Relaxed structures from a DFT study of these cases:
- an O vacancy with added N near the interface of amorphous Al2O3 on amorphous InGaZn4O7
- an O vacancy near the interface of amorphous Al2O3 on amorphous InGaZn4O7

They can include metastable forms and reference structures, such as a clean host or a free molecule. Learned potentials proposed many of the starting structures, and made any amorphous part.

A periodic cell (Al52Ga11In11NO154Zn44, charge +3), relaxed in r2SCAN:
273
Lattice="11 0 0 0 11 0 0 0 25.5228" pbc="T T T"
Al 3.625 1.335 0.048
Zn 3.535 4.359 0.064
Zn 0.553 1.31 0.231
O 5.51 3.918 0.199
O 8.553 7.733 0.163
Al 10.684 4.55 0.351
Zn 2.232 6.993 0.428
Zn 10.504 7.898 0.439
Zn 5.091 8.642 0.394
Ga 6.645 0.487 0.512
O 6.992 9.712 0.579
In 7.555 5.806 0.698
O 3.208 8.841 0.789
Zn 8.615 2.311 1.418
O 2.984 5.581 1.437
O 6.016 7.191 1.43
O 3.926 1.899 1.7
O 10.418 1.555 1.842
O 6.863 1.366 2.115
O 7.75 3.972 2.092
O 10.851 4.45 2.146
O 0.886 7.6 2.075
In 7.748 8.446 2.125
In 5.695 3.183 2.279
Zn 4.464 6.504 2.363
Zn 1.344 5.684 2.574
O 8.711 6.601 2.572
Zn 2.37 8.902 2.634
Zn 10.718 10.892 2.797
O 9.544 9.358 2.961
O 1.677 10.685 3.041
Ga 3.055 0.956 3.053
Zn 0.341 2.767 3.173
O 4.896 4.875 3.321
Zn 10.492 7.673 3.498
In 8.955 4.812 3.637
O 3.813 7.901 3.6
O 6.964 9.565 3.673
Zn 6.343 0.573 3.809
O 2.159 2.42 3.848
O 4.423 10.963 3.777
O 5.417 2.476 4.423
O 1.96 5.461 4.435
Zn 5.235 8.991 4.427
In 3.452 3.86 4.637
Ga 8.675 10.009 4.611
O 10.215 3.37 4.726
O 10.315 0.161 4.8
Zn 5.758 5.789 4.813
O 0.967 8.384 4.797
O 9.963 6.329 5.042
Zn 2.636 7.288 5.048
Zn 1.096 10.339 5.164
O 7.686 0.446 5.33
O 7.573 5.018 5.27
Zn 4.384 0.652 5.627
O 6.387 7.406 5.569
In 0.388 4.857 5.737
Zn 9.435 1.6 5.852
Ga 8.161 6.874 5.905
O 8.946 8.664 5.851
O 2.521 0.324 6.122
O 4.667 4.687 6.077
In 6.463 3.277 6.154
O 5.018 9.803 6.208
In 10.817 8.002 6.548
O 1.845 3.636 6.682
Zn 1.509 1.73 6.795
O 3.331 7.724 6.788
Zn 6.663 10.787 6.87
O 5.469 1.479 7.077
O 8.21 2.469 7.119
Zn 5.41 8.153 7.207
Zn 2.987 9.653 7.287
O 0.604 6.213 7.418
O 0.9 9.529 7.39
O 10.763 1.546 7.534
O 8.717 6.851 7.739
Zn 4.699 5.151 7.938
O 6.254 4.045 8.219
Zn 2.39 6.848 8.172
O 6.781 9.585 8.379
Zn 4.224 1.225 8.534
Zn 9.704 2.877 8.456
Ga 1.977 3.86 8.532
O 5.612 6.777 8.546
Zn 0.134 10.883 8.497
Zn 6.953 2.297 8.698
Zn 7.309 5.638 8.767
Zn 10.271 5.749 8.87
O 3.874 10.346 8.917
O 2.651 2.218 9
O 3.136 5.164 9.103
In 8.347 8.458 9.146
O 8.831 4.485 9.25
O 0.43 4.055 9.476
O 9.556 10.132 9.55
O 2.403 7.753 9.823
O 5.686 1.405 9.933
Zn 5.689 10.226 9.973
O 8.588 2.046 10.056
O 1.17 0.026 10.176
O 10.385 7.131 10.241
Zn 5.576 7.312 10.393
O 7.554 7.034 10.463
Ga 8.536 0.32 10.641
In 2.855 9.665 10.656
Ga 8.44 3.741 10.928
Ga 1.054 7.293 10.92
In 2.106 1.748 10.97
Zn 3.546 5.211 11.046
O 4.764 8.88 11.202
Zn 10.804 9.976 11.168
O 7.205 10.275 11.219
Ga 5.442 2.477 11.374
O 6.674 3.865 11.386
Zn 0.381 4.406 11.419
O 3.791 3.33 11.694
Zn 8.994 6.883 11.807
O 3.33 0.372 11.92
O 9.558 4.887 11.876
O 1.15 8.835 11.927
O 1.71 5.818 11.991
O 4.96 6.158 11.975
O 9.677 0.257 12.11
O 0.658 2.628 12.202
Zn 6.481 5.268 12.757
O 9.322 8.542 12.755
Zn 4.782 7.931 12.912
Ga 10.153 1.749 12.993
Zn 7.763 9.641 12.956
O 5.633 1.548 13.055
O 8.576 2.714 13.173
Al 4.046 0.707 13.469
Zn 0.016 8.786 13.561
Zn 4.189 3.581 13.728
Al 1.969 6.38 13.707
Zn 9.325 4.633 13.834
O 7.962 6.048 13.78
O 3.04 7.761 13.755
O 6.368 8.406 14.046
Ga 7.078 2.158 14.123
O 3.212 2.015 14.286
Zn 1.397 2.681 14.274
O 6.142 3.904 14.292
O 0.422 6.982 14.315
O 3.001 5.067 14.434
O 4.205 10.175 14.398
O 10.982 1.332 14.525
O 7.177 10.825 14.519
O 10.994 4.156 14.55
O 1.23 9.84 14.692
Al 2.816 9.084 14.888
Al 7.415 7.26 14.985
Al 5.798 9.822 15.186
Al 0.218 10.982 15.556
O 9.566 10.346 15.848
O 7.847 1.91 15.901
N 3.02 5.11 15.88
Al 10.695 7.06 15.885
O 8.944 7.741 15.925
Al 8.03 0.182 16.033
Al 6.219 4.524 15.986
O 6.302 6.305 16.043
Al 0.281 4.285 16.276
O 1.701 5.588 16.312
O 1.598 2.982 16.351
O 5.524 0.165 16.55
O 4.977 3.294 16.481
O 3.045 8.446 16.478
O 6.399 8.836 16.6
O 7.759 4.262 16.828
O 10.229 5.661 16.797
Al 3.229 3.375 16.916
O 0.239 8.355 16.978
Al 9.588 9.051 17.045
O 0.623 0.397 17.159
O 10.311 3.134 17.339
Al 5.208 1.693 17.361
Al 8.188 2.658 17.533
Al 0.794 2.013 17.587
Al 3.211 6.142 17.574
Al 8.728 5.455 17.687
Al 6.195 7.354 17.681
O 3.471 1.708 17.817
Al 1.88 8.679 17.77
O 7.777 10.859 17.775
Al 6.113 10.136 17.964
O 3.067 4.482 18.261
O 4.86 6.354 18.315
O 6.505 2.426 18.358
O 7.641 6.598 18.453
O 2.285 7.178 18.604
O 9.501 9.431 18.739
O 2.259 10.075 18.777
O 9.062 1.866 18.912
O 5.717 8.723 18.958
O 5.153 0.254 19.2
Al 3.308 0.477 19.154
O 1.109 2.761 19.152
O 9.077 4.57 19.203
Al 9.026 0.129 19.277
Al 10.264 3.202 19.297
Al 5.853 3.102 19.836
Al 2.49 4.018 19.882
Al 5.098 5.911 20.049
O 6.419 4.738 20.103
O 1.011 5.266 20.073
O 0.72 8.42 20.139
Al 10.002 8.507 20.114
O 4.049 2.985 20.234
Al 8.053 5.668 20.228
O 10.708 0.263 20.296
Al 1.918 6.951 20.342
O 9.211 7.035 20.438
Al 1.229 10.15 20.407
O 7.796 10.82 20.549
Al 4.942 8.622 20.558
O 3.514 5.525 20.667
Al 6.139 0.324 20.821
O 2.511 0.411 20.758
O 3.239 8.301 20.969
O 10.435 3.084 21.085
O 5.808 7.147 21.123
O 6.072 2.043 21.222
Al 0.456 4.466 21.519
O 5.286 9.986 21.585
Al 10.753 1.433 21.713
O 9.537 9.191 21.674
Al 4.449 2.544 21.946
O 2.102 3.8 21.934
O 8.354 5.564 22.053
O 1.774 6.613 22.146
Al 9.011 7.309 22.213
O 0.981 10.055 22.35
Al 8.406 10.467 22.261
O 9.235 1.11 22.544
Al 3.265 5.319 22.532
Al 2.387 0.292 22.56
O 4.024 1.08 22.779
O 4.714 4.062 22.839
Al 2.935 8.051 22.758
O 1.12 1.609 22.909
O 6.845 0.267 23.015
O 7.597 7.973 22.967
O 10.719 4.862 23.054
O 4.192 6.811 23.13
Al 5.954 7.216 23.08
O 10.426 7.497 23.287
O 7.522 3.371 23.416
Al 8.897 4.595 23.398
Al 10.63 9.314 23.389
Al 5.083 10.526 23.386
O 3.264 9.814 23.478
Al 7.888 1.646 23.561
Al 0.799 6.356 23.707
Al 1.66 3.224 23.763
O 8.974 9.929 23.92
Al 6.029 4.229 24.043
O 2.256 5.033 24.061
O 5.731 8.847 24.087
O 6.55 5.887 24.195
O 1.936 7.834 24.246
Al 7.695 8.878 24.56
O 3.071 2.712 24.703
Al 2.129 9.564 25.019
O 5.047 0.388 25.097
O 0.416 3.134 25.102
O 0.309 9.531 25.094
O 9.05 4.695 25.178
O 8.014 1.466 25.284
O 2.178 0.316 25.503
O 0.338 6.128 25.459

A periodic cell (Al52Ga11In11NO154Zn44, charge +1), relaxed in r2SCAN:
273
Lattice="11 0 0 0 11 0 0 0 25.5228" pbc="T T T"
Al 3.595 1.346 0.042
Zn 3.543 4.389 0.056
Zn 0.532 1.332 0.226
O 5.503 3.907 0.183
O 8.527 7.742 0.166
Al 10.651 4.578 0.359
Zn 2.212 6.956 0.379
Zn 5.061 8.628 0.382
Ga 6.621 0.491 0.515
Zn 10.482 7.894 0.455
O 6.969 9.717 0.586
In 7.529 5.808 0.661
O 3.176 8.83 0.79
Zn 8.601 2.297 1.435
O 2.969 5.594 1.449
O 5.991 7.188 1.435
O 3.928 1.869 1.701
O 10.406 1.55 1.856
O 6.854 1.358 2.125
O 7.744 3.979 2.074
O 0.852 7.588 2.091
In 7.727 8.446 2.127
O 10.829 4.469 2.153
In 5.683 3.185 2.281
Zn 4.443 6.506 2.388
Zn 1.34 5.69 2.599
O 8.698 6.605 2.579
Zn 2.339 8.879 2.637
Zn 10.705 10.889 2.825
O 9.521 9.356 2.979
O 1.661 10.668 3.047
Ga 3.037 0.942 3.052
Zn 0.332 2.773 3.177
O 4.865 4.869 3.336
Zn 10.465 7.664 3.525
In 8.945 4.81 3.639
O 3.777 7.891 3.631
O 6.938 9.555 3.683
Zn 6.32 0.59 3.838
O 2.157 2.421 3.824
O 4.404 10.963 3.799
O 5.457 2.487 4.403
Zn 5.225 8.961 4.444
O 1.943 5.443 4.462
Ga 8.646 9.988 4.635
O 10.204 3.358 4.724
In 3.433 3.836 4.679
O 10.287 0.139 4.826
Zn 5.741 5.753 4.837
O 0.931 8.354 4.835
O 9.953 6.296 5.066
Zn 2.609 7.273 5.096
Zn 1.045 10.302 5.218
O 7.562 4.997 5.273
O 7.662 0.424 5.36
O 6.364 7.375 5.595
Zn 4.322 0.587 5.653
In 0.377 4.814 5.774
Zn 9.444 1.57 5.912
Ga 8.139 6.833 5.934
O 8.921 8.63 5.861
O 4.665 4.651 6.109
O 2.474 0.265 6.156
In 6.465 3.237 6.182
O 4.981 9.753 6.219
In 10.78 7.936 6.598
O 1.853 3.584 6.683
O 3.29 7.669 6.855
Zn 6.615 10.778 6.886
O 5.42 1.455 7.038
Zn 1.542 1.664 6.974
O 8.232 2.472 7.148
Zn 5.38 8.123 7.246
Zn 2.948 9.602 7.329
O 0.866 9.47 7.425
O 0.593 6.156 7.463
O 10.745 1.488 7.589
O 8.739 6.822 7.759
Zn 4.724 5.141 7.979
O 6.282 4.031 8.228
Zn 2.357 6.803 8.271
O 6.716 9.576 8.386
Ga 2.016 3.823 8.54
Zn 4.265 1.167 8.56
Zn 9.75 2.857 8.551
O 5.64 6.759 8.582
Zn 0.113 10.82 8.561
Zn 7.041 2.337 8.776
O 2.617 2.113 8.922
Zn 7.343 5.577 8.886
O 3.87 10.283 8.942
Zn 10.303 5.708 8.992
O 3.167 5.1 9.141
In 8.277 8.447 9.105
O 8.86 4.438 9.394
O 0.458 3.981 9.471
O 9.524 10.063 9.552
O 5.729 1.384 9.909
O 2.457 7.61 9.964
Zn 5.654 10.186 10.047
O 8.612 1.995 10.089
O 1.167 10.918 10.215
O 10.523 7.085 10.337
Zn 5.567 7.281 10.444
O 7.576 7.022 10.454
Ga 8.558 0.27 10.688
In 2.85 9.57 10.69
In 2.158 1.646 10.95
Ga 8.51 3.639 11.138
Zn 3.514 5.171 11.165
Ga 1.157 7.176 11.168
Zn 10.748 9.773 11.191
O 7.19 10.255 11.237
O 4.758 8.814 11.305
Ga 5.485 2.452 11.361
O 6.695 3.862 11.38
Zn 0.466 4.338 11.436
O 3.798 3.235 11.6
O 3.486 0.304 11.812
Zn 9.036 6.893 11.765
O 9.671 4.88 11.927
O 5.002 6.111 11.975
O 1.205 8.807 12.021
O 9.759 0.209 12.082
O 0.71 2.539 12.15
O 1.755 5.673 12.15
O 9.357 8.622 12.624
Zn 6.565 5.298 12.768
Ga 10.201 1.706 12.947
O 8.597 2.629 12.965
Zn 4.616 7.76 13.021
Zn 7.679 9.533 12.962
O 5.708 1.555 13.062
Al 4.14 0.588 13.402
Zn 10.992 8.765 13.631
Zn 4.224 3.508 13.653
O 8.089 6.166 13.674
Zn 9.823 5.252 13.864
O 2.882 7.542 13.924
O 3.246 1.865 14.134
Ga 7.135 2.35 14.074
O 6.318 8.293 14.076
Zn 1.502 2.615 14.224
Al 1.84 6.011 14.166
O 0.184 6.923 14.243
O 6.233 3.997 14.281
O 0.492 4.381 14.396
O 4.174 10.037 14.354
O 10.983 1.412 14.53
O 7.155 10.644 14.558
N 3.319 4.884 14.665
O 1.203 9.812 14.787
Al 2.765 8.977 14.917
Al 7.556 7.286 14.959
Al 5.755 9.73 15.213
Al 0.273 0.089 15.604
O 4.218 5.606 15.743
O 7.811 1.885 15.781
O 9.02 7.851 15.883
O 9.629 10.45 15.93
Al 8.04 0.168 15.959
Al 6.022 4.644 15.972
Al 10.87 6.959 16.003
O 6.677 6.321 16.135
O 1.846 3.102 16.195
Al 0.437 4.357 16.233
O 1.472 5.983 16.227
O 4.88 3.184 16.337
Al 3.316 3.999 16.335
O 9.946 5.502 16.425
O 3.037 8.35 16.549
O 5.312 0.116 16.564
O 6.375 8.867 16.658
O 7.462 4.092 16.977
Al 9.63 9.064 17.012
O 0.798 0.533 17.138
O 0.237 8.34 17.081
Al 4.837 1.671 17.252
O 10.729 3.2 17.337
Al 3.211 6.444 17.317
Al 7.762 2.428 17.535
Al 8.577 5.323 17.546
Al 1.384 2.078 17.59
O 7.666 0.034 17.723
Al 6.314 7.389 17.712
Al 1.837 8.683 17.845
O 3.215 1.535 17.917
O 3.057 4.687 17.941
Al 6.04 10.185 17.974
O 4.889 6.467 18.248
O 6.172 2.267 18.352
O 7.697 6.558 18.484
O 2.313 7.206 18.632
O 9.002 1.94 18.743
O 9.403 9.491 18.698
O 2.172 10.041 18.862
O 5.851 8.751 19.024
Al 10.342 3.197 19.085
O 9.173 4.601 19.093
Al 8.975 0.212 19.22
O 1.284 2.843 19.201
O 5.032 0.125 19.303
Al 3.245 0.382 19.253
Al 2.532 4.157 19.571
Al 5.733 3.12 19.812
O 6.415 4.729 20.024
Al 5.117 5.955 19.967
O 3.965 3.096 20.143
O 1.077 5.286 20.061
Al 8.129 5.641 20.129
Al 9.934 8.548 20.075
O 0.657 8.422 20.167
O 10.64 0.282 20.277
Al 1.938 6.964 20.339
O 9.21 7.054 20.424
Al 1.147 10.148 20.454
O 7.756 10.941 20.528
O 3.526 5.567 20.6
Al 4.964 8.65 20.564
O 2.425 0.404 20.825
Al 6.069 0.357 20.835
O 10.448 3.059 20.946
O 3.242 8.343 20.979
O 5.785 7.149 21.131
O 5.902 2.068 21.21
Al 0.541 4.354 21.435
O 9.461 9.217 21.647
O 5.294 9.985 21.644
Al 10.716 1.462 21.679
Al 4.233 2.621 21.893
O 2.171 3.772 22.044
O 8.369 5.539 22.002
O 1.795 6.626 22.14
Al 8.981 7.299 22.177
Al 8.376 10.524 22.231
O 0.905 10.075 22.384
O 9.212 1.153 22.547
Al 3.258 5.337 22.51
Al 2.314 0.318 22.61
O 3.937 1.133 22.797
O 4.686 4.088 22.826
Al 2.931 8.069 22.754
O 1.04 1.639 22.936
O 6.818 0.314 23.016
O 10.769 4.797 22.983
O 7.585 7.933 22.987
O 4.176 6.83 23.139
Al 5.935 7.212 23.058
Al 8.929 4.579 23.34
O 10.4 7.49 23.251
O 7.52 3.385 23.402
Al 10.573 9.309 23.394
Al 5.048 10.558 23.39
O 3.229 9.834 23.491
Al 7.866 1.667 23.571
Al 0.782 6.354 23.666
Al 1.617 3.276 23.789
O 8.925 9.945 23.902
Al 6.012 4.223 24.009
O 2.254 5.093 24.098
O 5.719 8.861 24.092
O 6.506 5.886 24.195
O 1.903 7.855 24.231
Al 7.66 8.879 24.548
O 3.007 2.74 24.755
Al 2.089 9.558 25.022
O 5.024 0.405 25.093
O 0.38 3.16 25.133
O 9.044 4.728 25.128
O 0.263 9.524 25.105
O 7.991 1.479 25.294
O 0.305 6.145 25.432
O 2.146 0.319 25.492

A periodic cell (Al52Ga11In11NO154Zn44, charge +1), relaxed in r2SCAN:
273
Lattice="11 0 0 0 11 0 0 0 25.5228" pbc="T T T"
Al 3.611 1.321 0.02
Zn 3.555 4.339 0.072
Zn 0.549 1.317 0.186
O 5.509 3.882 0.193
Zn 2.311 6.858 0.249
O 8.549 7.742 0.176
Al 10.666 4.574 0.345
Zn 5.076 8.626 0.37
Ga 6.64 0.483 0.512
Zn 10.513 7.884 0.469
O 6.991 9.711 0.581
In 7.551 5.821 0.667
O 3.183 8.78 0.766
Zn 8.611 2.306 1.418
O 5.994 7.194 1.44
O 2.98 5.578 1.452
O 3.934 1.867 1.682
O 10.422 1.555 1.831
O 6.866 1.347 2.126
O 7.756 3.976 2.073
O 10.836 4.471 2.142
O 0.815 7.602 2.131
In 7.725 8.451 2.131
In 5.705 3.182 2.277
Zn 4.443 6.518 2.385
Zn 1.331 5.722 2.567
O 8.673 6.604 2.59
Zn 2.337 8.853 2.582
Zn 10.665 10.893 2.775
Ga 3.04 0.95 3.021
O 9.511 9.359 2.999
O 1.656 10.663 3.015
Zn 0.328 2.784 3.164
O 4.875 4.876 3.321
In 8.937 4.816 3.64
Zn 10.459 7.675 3.561
O 3.77 7.903 3.633
O 6.931 9.562 3.695
Zn 6.306 0.605 3.848
O 2.155 2.413 3.817
O 4.378 10.982 3.825
O 5.486 2.497 4.383
O 1.937 5.469 4.448
Zn 5.222 8.963 4.455
In 3.423 3.857 4.64
Ga 8.64 10 4.645
O 10.198 3.373 4.715
O 10.289 0.16 4.808
Zn 5.754 5.762 4.819
O 0.933 8.398 4.896
Zn 1.094 10.353 5.032
O 9.94 6.331 5.075
Zn 2.611 7.295 5.109
O 7.565 5.01 5.282
O 7.66 0.434 5.373
O 6.356 7.378 5.622
Zn 4.265 0.561 5.682
In 0.366 4.844 5.753
Zn 9.431 1.573 5.916
O 8.916 8.658 5.894
Ga 8.136 6.846 5.956
O 4.659 4.655 6.073
O 2.405 0.2 6.192
In 6.456 3.243 6.171
O 4.972 9.759 6.229
O 1.804 3.565 6.645
In 10.775 7.983 6.632
O 3.3 7.669 6.875
Zn 6.597 10.796 6.889
O 5.379 1.466 7.029
Zn 1.506 1.654 6.966
O 8.22 2.483 7.155
Zn 5.371 8.136 7.269
Zn 2.919 9.592 7.378
O 0.563 6.157 7.464
O 10.719 1.451 7.609
O 8.704 6.84 7.791
O 0.927 9.252 7.752
Zn 4.729 5.208 7.914
O 6.271 4.07 8.203
Zn 2.266 6.917 8.296
O 6.683 9.597 8.396
Ga 1.981 3.848 8.486
Zn 4.258 1.202 8.581
Zn 9.736 2.85 8.562
O 5.633 6.788 8.638
Zn 0.112 10.784 8.566
Zn 7.021 2.388 8.786
O 2.596 2.142 8.887
Zn 7.331 5.588 8.914
O 3.13 5.152 8.988
Zn 10.3 5.724 8.997
O 3.851 10.312 8.989
In 8.24 8.469 9.126
O 8.869 4.458 9.404
O 0.47 3.978 9.501
O 9.491 10.084 9.548
O 5.705 1.457 9.932
O 8.58 2.028 10.092
O 2.57 7.508 10.091
Zn 5.631 10.235 10.056
O 1.145 10.948 10.232
O 10.544 7.1 10.345
O 7.563 7.041 10.51
Zn 5.574 7.351 10.489
Ga 8.518 0.296 10.667
In 2.836 9.625 10.75
In 2.074 1.718 10.893
Zn 3.42 5.47 10.91
Ga 8.509 3.675 11.153
Ga 1.145 7.22 11.224
Zn 10.711 9.811 11.207
O 7.175 10.248 11.219
O 6.696 3.982 11.348
O 4.739 8.857 11.347
Ga 5.46 2.568 11.365
O 3.81 3.451 11.51
Zn 0.454 4.408 11.464
O 3.416 0.463 11.842
Zn 9.075 6.957 11.783
O 9.653 4.93 11.969
O 1.204 8.866 12.017
O 9.712 0.257 12.062
O 0.64 2.574 12.143
O 4.975 6.108 12.059
O 1.762 5.717 12.177
O 9.38 8.703 12.596
Zn 6.769 5.44 12.723
O 5.705 1.655 13.042
Ga 10.095 1.74 12.956
O 8.521 2.686 12.956
Zn 7.672 9.583 12.975
Zn 4.367 4.426 13.146
Zn 4.614 7.835 13.083
Al 4.139 0.782 13.404
O 8.159 6.324 13.716
Zn 10.977 8.851 13.666
Zn 9.855 5.358 13.922
O 2.881 7.648 13.967
Ga 7.064 2.465 14.115
Zn 1.353 2.686 14.094
O 6.299 8.344 14.071
O 3.235 2.056 14.204
O 6.257 4.166 14.247
Al 1.87 6.095 14.255
O 0.214 7.013 14.279
O 4.192 10.2 14.274
O 0.525 4.482 14.408
O 10.876 1.511 14.543
O 7.159 10.663 14.568
N 3.381 4.936 14.686
O 1.178 9.987 14.689
Al 2.756 9.18 14.865
Al 7.54 7.396 15.034
Al 5.713 9.794 15.225
Al 3.437 3.274 15.504
Al 0.267 0.205 15.622
O 7.802 1.919 15.787
O 4.222 5.579 15.782
O 9.05 7.905 15.925
O 9.646 10.512 15.943
Al 8.034 0.195 15.973
Al 5.971 4.694 15.989
Al 10.896 7.009 16.038
O 1.848 3.082 16.114
O 6.67 6.354 16.134
O 4.995 3.054 16.235
O 1.534 6.032 16.233
Al 0.561 4.416 16.269
O 9.992 5.542 16.446
O 3.139 8.812 16.488
O 5.354 0.126 16.572
O 6.389 8.848 16.627
O 7.465 4.142 16.955
Al 9.705 9.126 17.02
O 0.815 0.643 17.144
O 0.318 8.4 17.058
Al 4.907 1.658 17.341
O 10.869 3.316 17.421
Al 3.203 6.004 17.402
Al 7.791 2.499 17.533
Al 8.597 5.353 17.548
Al 1.463 2.17 17.63
Al 6.271 7.35 17.702
O 7.68 10.997 17.736
Al 1.985 8.692 17.765
O 3.255 1.527 17.916
O 2.99 4.424 18.048
Al 6.053 10.142 17.951
O 4.919 6.305 18.246
O 6.226 2.306 18.389
O 7.682 6.556 18.496
O 2.415 7.17 18.537
O 9.053 1.937 18.69
O 9.458 9.495 18.709
O 2.162 10.022 18.874
O 5.785 8.704 18.985
Al 10.375 3.199 19.119
O 9.155 4.58 19.088
Al 9.006 0.211 19.209
Al 3.243 0.361 19.241
O 5.06 0.134 19.269
O 1.276 2.709 19.336
Al 2.53 4.036 19.671
Al 5.759 3.105 19.863
O 1.067 5.266 20.043
Al 5.127 5.907 19.986
O 6.436 4.703 20.086
Al 8.127 5.63 20.13
Al 9.968 8.52 20.069
O 4 3.018 20.241
O 0.686 8.374 20.172
O 10.657 0.274 20.298
Al 1.96 6.931 20.274
O 9.229 7.032 20.42
Al 1.166 10.118 20.445
O 7.788 10.927 20.521
O 3.539 5.526 20.63
Al 4.963 8.617 20.555
Al 6.096 0.324 20.795
O 2.471 0.351 20.838
O 10.405 3.089 20.987
O 3.252 8.308 20.954
O 5.795 7.13 21.13
O 5.979 2.026 21.242
Al 0.506 4.397 21.443
O 9.477 9.193 21.64
O 5.315 9.966 21.619
Al 10.733 1.475 21.669
Al 4.339 2.555 21.949
O 2.122 3.802 22.045
O 8.366 5.541 22.009
O 1.793 6.604 22.119
Al 8.988 7.298 22.168
Al 8.406 10.514 22.224
O 0.932 10.036 22.391
O 9.231 1.144 22.549
Al 3.255 5.32 22.506
Al 2.334 0.285 22.607
Al 2.922 8.047 22.721
O 3.969 1.09 22.834
O 1.065 1.616 22.93
O 4.694 4.055 22.858
O 6.845 0.275 23.038
O 10.756 4.822 23.003
O 7.594 7.922 22.989
O 4.178 6.82 23.141
Al 5.942 7.201 23.058
Al 8.925 4.581 23.343
O 10.395 7.484 23.259
O 7.526 3.375 23.415
Al 10.592 9.294 23.395
Al 5.075 10.527 23.383
O 3.251 9.801 23.483
Al 7.879 1.653 23.564
Al 0.769 6.353 23.647
Al 1.625 3.262 23.771
O 8.954 9.933 23.899
Al 6.026 4.216 24.028
O 2.276 5.092 24.115
O 5.735 8.846 24.089
O 6.509 5.881 24.212
O 1.894 7.847 24.201
Al 7.685 8.872 24.543
O 3.007 2.716 24.744
Al 2.101 9.533 25.005
O 5.04 0.372 25.105
O 0.386 3.151 25.115
O 9.051 4.726 25.135
O 0.279 9.515 25.113
O 8.007 1.473 25.291
O 0.334 6.142 25.437
O 2.166 0.291 25.492
